Relaxed structures: P42/mnm MgF2(100) on P42/mnm GeO2(100)

5 cells of MgF2(100) on 5 of GeO2(100), with [01-1] along [01-1]; the film is strained by −4.2% and −4.9% in the plane and +5.0% along its normal. The learned potential PET-MAD placed the film on the substrate, for up to three pairs of terminations. DFT then relaxed up to 6 Å on each side of the interface, with the rest of the substrate held and the rest of the film rigid, and the same atoms of each slab alone.

The interface (80 F, 40 Ge, 40 Mg and 80 O atoms), relaxed in r2SCAN+rVV10:
240
Lattice="2.8753 4.3996 0 -11.5011 4.3996 0 0 0 51.84" pbc="T T F"
O -2.876 1.603 6.711
O -0.001 1.603 6.711
O -8.627 6.002 6.711
O -5.751 6.002 6.711
O -2.876 6.002 6.711
Ge -4.314 2.125 7.684
Ge -1.438 2.125 7.684
Ge -10.064 6.524 7.684
Ge -7.189 6.524 7.684
Ge -4.314 6.524 7.684
O -5.75 3.203 8.454
O -2.875 3.203 8.454
O 0 3.203 8.454
O -8.626 7.603 8.454
O -5.75 7.603 8.454
O -1.438 0.923 9.068
O -10.064 5.323 9.068
O -7.188 5.323 9.068
O -4.313 5.323 9.068
O -1.438 5.323 9.068
Ge 0 0.002 9.882
Ge -8.626 4.402 9.882
Ge -5.75 4.402 9.882
Ge -2.875 4.402 9.882
Ge 0 4.402 9.882
O -7.188 3.545 10.726
O -4.312 3.545 10.726
O -1.437 3.545 10.726
O 1.438 3.545 10.726
O -7.188 7.944 10.726
O -2.875 1.345 11.234
O 0 1.345 11.234
O -8.626 5.744 11.234
O -5.751 5.744 11.234
O -2.875 5.744 11.234
Ge -4.313 2.2 12.085
Ge -1.438 2.2 12.085
Ge 1.438 2.2 12.085
Ge -7.188 6.599 12.085
Ge -4.313 6.599 12.085
O -5.75 3.055 12.941
O -2.875 3.055 12.941
O 0 3.055 12.941
O -8.626 7.455 12.941
O -5.75 7.455 12.941
O -1.438 0.856 13.429
O -10.063 5.255 13.429
O -7.188 5.255 13.429
O -4.313 5.255 13.429
O -1.438 5.255 13.429
Ge 0 0 14.285
Ge -8.626 4.4 14.285
Ge -5.75 4.4 14.285
Ge -2.875 4.4 14.285
Ge 0 4.4 14.285
O -7.188 3.544 15.14
O -4.313 3.544 15.14
O -1.438 3.544 15.14
O 1.438 3.544 15.14
O -7.188 7.943 15.14
O -2.875 1.344 15.629
O 0 1.344 15.629
O -8.626 5.744 15.629
O -5.751 5.744 15.629
O -2.875 5.744 15.629
Ge -4.313 2.2 16.485
Ge -1.438 2.2 16.485
Ge 1.438 2.2 16.485
Ge -7.188 6.599 16.485
Ge -4.313 6.599 16.485
O -5.75 3.055 17.34
O -2.875 3.055 17.34
O 0 3.055 17.34
O -8.626 7.455 17.34
O -5.75 7.455 17.34
O -1.438 0.856 17.829
O -10.063 5.255 17.829
O -7.188 5.255 17.829
O -4.313 5.255 17.829
O -1.438 5.255 17.829
Ge 0 0 18.684
Ge -8.626 4.4 18.684
Ge -5.75 4.4 18.684
Ge -2.875 4.4 18.684
Ge 0 4.4 18.684
O -7.187 3.534 19.525
O -4.314 3.537 19.527
O -1.437 3.538 19.531
O 1.44 3.536 19.526
O -7.19 7.934 19.528
O -2.875 1.333 20.043
O 0.001 1.337 20.041
O -8.622 5.737 20.045
O -5.75 5.739 20.038
O -2.868 5.737 20.045
Ge -4.309 2.203 20.887
Ge -1.437 2.193 20.887
Ge -10.061 6.6 20.882
Ge -7.185 6.595 20.89
Ge -4.309 6.594 20.884
O -5.747 3.119 21.704
O -2.873 3.123 21.688
O 0.005 3.117 21.692
O -8.625 7.518 21.698
O -5.744 7.515 21.685
O -1.435 0.985 22.308
O -10.063 5.407 22.308
O -7.19 5.392 22.318
O -4.312 5.397 22.311
O -1.429 5.408 22.317
Ge -8.627 4.317 23.062
Ge -5.748 4.312 23.099
Ge -2.867 4.328 23.065
Ge 0.002 4.305 23.08
Ge -8.615 8.717 23.089
O -1.442 3.729 23.997
O -7.203 3.77 24.042
O -7.171 8.155 24.018
O -4.292 3.804 24.054
O 1.442 3.807 24.072
F -2.058 5.348 26.222
F -7.29 6.156 26.178
F -0.724 2.718 26.396
F -11.119 4.524 26.376
F -5.833 3.661 26.462
Mg -2.039 3.756 27.231
Mg -8.381 7.264 27.238
Mg -0.887 1.109 27.326
Mg -7.225 4.623 27.257
Mg -3.178 6.401 27.294
F -2.511 1.988 28.032
F -4.817 7.247 28.005
F 1.541 3.734 28.066
F -3.596 4.639 28.095
F -8.791 5.516 28.091
F -0.997 4.21 28.831
F -6.186 5.083 28.849
F -7.32 7.721 28.823
F 0.136 1.555 28.9
F -5.03 2.439 28.877
Mg -3.518 1.53 29.682
Mg 0.504 3.29 29.683
Mg -4.666 4.174 29.678
Mg -9.84 5.045 29.685
Mg -5.826 6.806 29.67
F -3.183 3.243 30.544
F -8.357 4.115 30.538
F 0.843 5.009 30.536
F -4.337 5.894 30.536
F -9.512 6.765 30.548
F -0.599 2.804 31.237
F -5.771 3.684 31.236
F -10.945 4.559 31.239
F -1.747 5.44 31.236
F -6.927 6.32 31.229
Mg -0.922 1.089 32.105
Mg -2.072 3.729 32.105
Mg -7.248 4.609 32.105
Mg -3.222 6.368 32.105
Mg -8.398 7.248 32.105
F -2.364 2.034 33.002
F -7.54 2.913 33.002
F 1.661 3.793 33.002
F -3.514 4.673 33.002
F -8.69 5.553 33.002
F 0.224 1.59 33.616
F -4.951 2.47 33.616
F -0.926 4.23 33.616
F -6.101 5.109 33.616
F -7.251 7.749 33.616
Mg -3.509 1.526 34.512
Mg 0.516 3.286 34.512
Mg -4.659 4.166 34.512
Mg -9.835 5.046 34.512
Mg -5.809 6.805 34.512
F -3.217 3.222 35.41
F -8.393 4.102 35.41
F 0.808 4.982 35.41
F -4.367 5.862 35.41
F -9.543 6.742 35.41
F -0.631 2.785 36.022
F -5.806 3.665 36.022
F -10.982 4.545 36.022
F -1.781 5.425 36.022
F -6.956 6.304 36.022
Mg -0.922 1.089 36.92
Mg -2.072 3.729 36.92
Mg -7.248 4.609 36.92
Mg -3.222 6.368 36.92
Mg -8.398 7.248 36.92
F -2.364 2.034 37.817
F -7.54 2.913 37.817
F 1.661 3.793 37.817
F -3.514 4.673 37.817
F -8.69 5.553 37.817
F 0.224 1.59 38.431
F -4.951 2.47 38.431
F -0.926 4.23 38.431
F -6.101 5.109 38.431
F -7.251 7.749 38.431
Mg -3.509 1.526 39.326
Mg 0.516 3.286 39.326
Mg -4.659 4.166 39.326
Mg -9.835 5.046 39.326
Mg -5.809 6.805 39.326
F -3.184 3.24 40.195
F -8.359 4.119 40.195
F 0.842 4.999 40.195
F -4.334 5.879 40.195
F -9.509 6.759 40.195
F -0.591 2.802 40.888
F -5.766 3.682 40.888
F -10.942 4.561 40.888
F -1.741 5.441 40.888
F -6.917 6.321 40.888
Mg -0.926 1.085 41.743
Mg -2.076 3.724 41.743
Mg -7.252 4.604 41.743
Mg -3.227 6.364 41.743
Mg -8.402 7.244 41.743
F -2.432 1.999 42.581
F 1.593 3.759 42.581
F -3.582 4.639 42.581
F -8.758 5.519 42.581
F -4.732 7.278 42.581
F 0.112 1.539 43.364
F -5.064 2.419 43.364
F -1.039 4.179 43.364
F -6.214 5.059 43.364
F -7.364 7.698 43.364
Mg -3.473 1.542 44.165
Mg 0.552 3.302 44.165
Mg -4.623 4.182 44.165
Mg -9.799 5.062 44.165
Mg -5.773 6.822 44.165
F -3.416 3.139 45.149
F -8.591 4.019 45.149
F 0.61 4.899 45.149
F -4.566 5.779 45.149
F -9.741 6.658 45.149

The strained slab of P42/mnm MgF2(100) alone (80 F and 40 Mg atoms), relaxed in r2SCAN+rVV10:
120
Lattice="2.8753 4.3996 0 -11.5011 4.3996 0 0 0 32" pbc="T T F"
F -0.806 2.695 6.585
F -5.981 3.575 6.585
F -11.158 4.455 6.584
F -1.957 5.335 6.585
F -7.132 6.215 6.585
Mg -0.874 1.095 7.549
Mg -2.024 3.735 7.549
Mg -7.2 4.615 7.549
Mg -3.175 6.375 7.549
Mg -8.35 7.255 7.549
F -2.466 1.972 8.352
F 1.56 3.732 8.353
F -3.615 4.612 8.353
F -8.791 5.492 8.352
F -4.766 7.251 8.352
F 0.163 1.549 9.136
F -5.013 2.429 9.136
F -0.987 4.189 9.136
F -6.163 5.069 9.136
F -7.313 7.709 9.136
Mg -3.505 1.516 9.965
Mg 0.521 3.276 9.965
Mg -4.655 4.156 9.965
Mg -9.83 5.036 9.965
Mg -5.805 6.796 9.965
F -3.174 3.231 10.831
F -8.349 4.111 10.831
F 0.852 4.991 10.831
F -4.324 5.871 10.831
F -9.499 6.751 10.831
F -0.585 2.791 11.522
F -5.76 3.671 11.522
F -10.936 4.551 11.522
F -1.735 5.431 11.522
F -6.91 6.311 11.522
Mg -0.91 1.078 12.391
Mg -2.06 3.718 12.391
Mg -7.235 4.598 12.391
Mg -3.21 6.358 12.391
Mg -8.385 7.238 12.391
F -2.352 2.023 13.288
F -7.527 2.903 13.288
F 1.674 3.783 13.288
F -3.502 4.663 13.288
F -8.677 5.543 13.288
F 0.237 1.579 13.901
F -4.939 2.459 13.901
F -0.913 4.219 13.901
F -6.089 5.099 13.901
F -7.239 7.739 13.901
Mg -3.496 1.516 14.797
Mg 0.529 3.275 14.797
Mg -4.646 4.155 14.797
Mg -9.822 5.035 14.797
Mg -5.797 6.795 14.797
F -3.205 3.212 15.695
F -8.38 4.091 15.695
F 0.821 4.971 15.695
F -4.355 5.851 15.695
F -9.53 6.731 15.695
F -0.618 2.774 16.308
F -5.794 3.654 16.308
F -10.969 4.534 16.308
F -1.768 5.414 16.308
F -6.944 6.294 16.308
Mg -0.91 1.078 17.206
Mg -2.06 3.718 17.206
Mg -7.235 4.598 17.206
Mg -3.21 6.358 17.206
Mg -8.385 7.238 17.206
F -2.352 2.023 18.103
F -7.527 2.903 18.103
F 1.674 3.783 18.103
F -3.502 4.663 18.103
F -8.677 5.543 18.103
F 0.237 1.579 18.716
F -4.939 2.459 18.716
F -0.913 4.219 18.716
F -6.089 5.099 18.716
F -7.239 7.739 18.716
Mg -3.496 1.516 19.612
Mg 0.529 3.275 19.612
Mg -4.646 4.155 19.612
Mg -9.822 5.035 19.612
Mg -5.797 6.795 19.612
F -3.171 3.229 20.48
F -8.347 4.109 20.48
F 0.854 4.989 20.48
F -4.321 5.869 20.48
F -9.497 6.749 20.48
F -0.578 2.791 21.174
F -5.754 3.671 21.174
F -10.929 4.551 21.174
F -1.728 5.431 21.174
F -6.904 6.311 21.174
Mg -0.914 1.074 22.029
Mg -2.064 3.714 22.029
Mg -7.239 4.594 22.029
Mg -3.214 6.354 22.029
Mg -8.389 7.234 22.029
F -2.42 1.989 22.867
F 1.606 3.748 22.867
F -3.57 4.628 22.867
F -8.745 5.508 22.867
F -4.72 7.268 22.867
F 0.124 1.529 23.649
F -5.051 2.408 23.649
F -1.026 4.168 23.649
F -6.202 5.048 23.649
F -7.352 7.688 23.649
Mg -3.461 1.532 24.451
Mg 0.565 3.292 24.451
Mg -4.611 4.172 24.451
Mg -9.786 5.052 24.451
Mg -5.761 6.811 24.451
F -3.403 3.128 25.434
F -8.579 4.008 25.434
F 0.622 4.888 25.434
F -4.553 5.768 25.434
F -9.729 6.648 25.434
